Relaxed structures: Sr2SbBr

Superlattices of Sr2SbBr and Sr2BiBr were built with (10-10) interfaces. Each has n planes of Sb and then n of Bi, and n was varied. Indices refer to the conventional cell of the ordered crystal (R-3m). On the cubic axes of the simpler crystal in which Br and Sb aren't told apart, (10-10) is of the type {211}. Each stands free: its atoms and lattice relaxed, so the two kinds of layer share one in-plane lattice. The two pure crystals are given unstrained, in the same structure.

Sr2SbBr (R-3m), relaxed in PBEsol (VASP):
{"group": "R-3m", "cell": {"a": 4.744, "c": 21.822}, "sites": [["Br", "3b", 0, 0, 0.5], ["Sb", "3a", 0, 0, 0], ["Sr", "6c", 0, 0, 0.2567]]}

Sr2SbBr (R-3m), relaxed in PBEsol+D3 (SIESTA):
{"group": "R-3m", "cell": {"a": 4.748, "c": 21.161}, "sites": [["Br", "3b", 0, 0, 0.5], ["Sb", "3a", 0, 0, 0], ["Sr", "6c", 0, 0, 0.2556]]}

Sr4BiSbBr2 (P2/m), 1 + 1 superlattice, relaxed in PBEsol (VASP):
{"group": "P2/m", "cell": {"a": 7.775, "b": 4.778, "c": 8.269, "beta": 110.76}, "sites": [["Bi", "1a", 0, 0, 0], ["Br", "1e", 0.5, 0.5, 0], ["Br", "1g", 0.5, 0, 0.5], ["Sb", "1f", 0, 0.5, 0.5], ["Sr", "2m", 0.2314, 0, 0.7412], ["Sr", "2n", 0.2324, 0.5, 0.2465]]}

Sr4BiSbBr2 (P2/m), 1 + 1 superlattice, relaxed in r2SCAN (VASP):
{"group": "P2/m", "cell": {"a": 7.926, "b": 4.835, "c": 8.369, "beta": 110.59}, "sites": [["Bi", "1a", 0, 0, 0], ["Br", "1e", 0.5, 0.5, 0], ["Br", "1g", 0.5, 0, 0.5], ["Sb", "1f", 0, 0.5, 0.5], ["Sr", "2m", 0.228, 0, 0.7403], ["Sr", "2n", 0.2288, 0.5, 0.245]]}

Sr4BiSbBr2 (P2/m), 1 + 1 superlattice, relaxed in PBEsol+D3 (SIESTA):
{"group": "P2/m", "cell": {"a": 7.526, "b": 4.789, "c": 8.288, "beta": 111.52}, "sites": [["Bi", "1a", 0, 0, 0], ["Br", "1e", 0.5, 0.5, 0], ["Br", "1g", 0.5, 0, 0.5], ["Sb", "1f", 0, 0.5, 0.5], ["Sr", "2m", 0.2357, 0, 0.7427], ["Sr", "2n", 0.2364, 0.5, 0.2478]]}

Sr4BiSbBr2 (P21/m), 2 + 2 superlattice, relaxed in PBEsol (VASP):
{"group": "P2_1/m", "cell": {"a": 9.123, "b": 4.777, "c": 13.208, "beta": 93.78}, "sites": [["Bi", "2e", 0.1283, 0.25, 0.3751], ["Br", "2e", 0.1235, 0.25, 0.8765], ["Br", "2e", 0.3727, 0.75, 0.6276], ["Sb", "2e", 0.3772, 0.75, 0.1246], ["Sr", "2e", 0.1126, 0.25, 0.6205], ["Sr", "2e", 0.1416, 0.25, 0.1295], ["Sr", "2e", 0.3682, 0.75, 0.367], ["Sr", "2e", 0.3876, 0.75, 0.8821]]}

Sr4BiSbBr2 (P21/m), 2 + 2 superlattice, relaxed in r2SCAN (VASP):
{"group": "P2_1/m", "cell": {"a": 9.285, "b": 4.834, "c": 13.407, "beta": 93.35}, "sites": [["Bi", "2e", 0.128, 0.25, 0.375], ["Br", "2e", 0.1238, 0.25, 0.8766], ["Br", "2e", 0.3728, 0.75, 0.6278], ["Sb", "2e", 0.3768, 0.75, 0.1245], ["Sr", "2e", 0.1103, 0.25, 0.619], ["Sr", "2e", 0.1434, 0.25, 0.1306], ["Sr", "2e", 0.3654, 0.75, 0.3657], ["Sr", "2e", 0.39, 0.75, 0.8832]]}

Sr4BiSbBr2 (P21/m), 2 + 2 superlattice, relaxed in PBEsol+D3 (SIESTA):
{"group": "P2_1/m", "cell": {"a": 8.901, "b": 4.796, "c": 13.088, "beta": 96.31}, "sites": [["Bi", "2e", 0.1346, 0.25, 0.3773], ["Br", "2e", 0.1204, 0.25, 0.8765], ["Br", "2e", 0.3669, 0.75, 0.6295], ["Sb", "2e", 0.3794, 0.75, 0.1254], ["Sr", "2e", 0.111, 0.25, 0.6228], ["Sr", "2e", 0.1414, 0.25, 0.1296], ["Sr", "2e", 0.3774, 0.75, 0.3698], ["Sr", "2e", 0.3829, 0.75, 0.8811]]}

Sr2BiBr (R-3m), relaxed in PBEsol (VASP):
{"group": "R-3m", "cell": {"a": 4.809, "c": 21.773}, "sites": [["Bi", "3a", 0, 0, 0], ["Br", "3b", 0, 0, 0.5], ["Sr", "6c", 0, 0, 0.2553]]}

Sr2BiBr (R-3m), relaxed in r2SCAN (VASP):
{"group": "R-3m", "cell": {"a": 4.864, "c": 22.261}, "sites": [["Bi", "3a", 0, 0, 0], ["Br", "3b", 0, 0, 0.5], ["Sr", "6c", 0, 0, 0.2566]]}

Sr2BiBr (R-3m), relaxed in PBEsol+D3 (SIESTA):
{"group": "R-3m", "cell": {"a": 4.838, "c": 20.682}, "sites": [["Bi", "3a", 0, 0, 0], ["Br", "3b", 0, 0, 0.5], ["Sr", "6c", 0, 0, 0.2533]]}
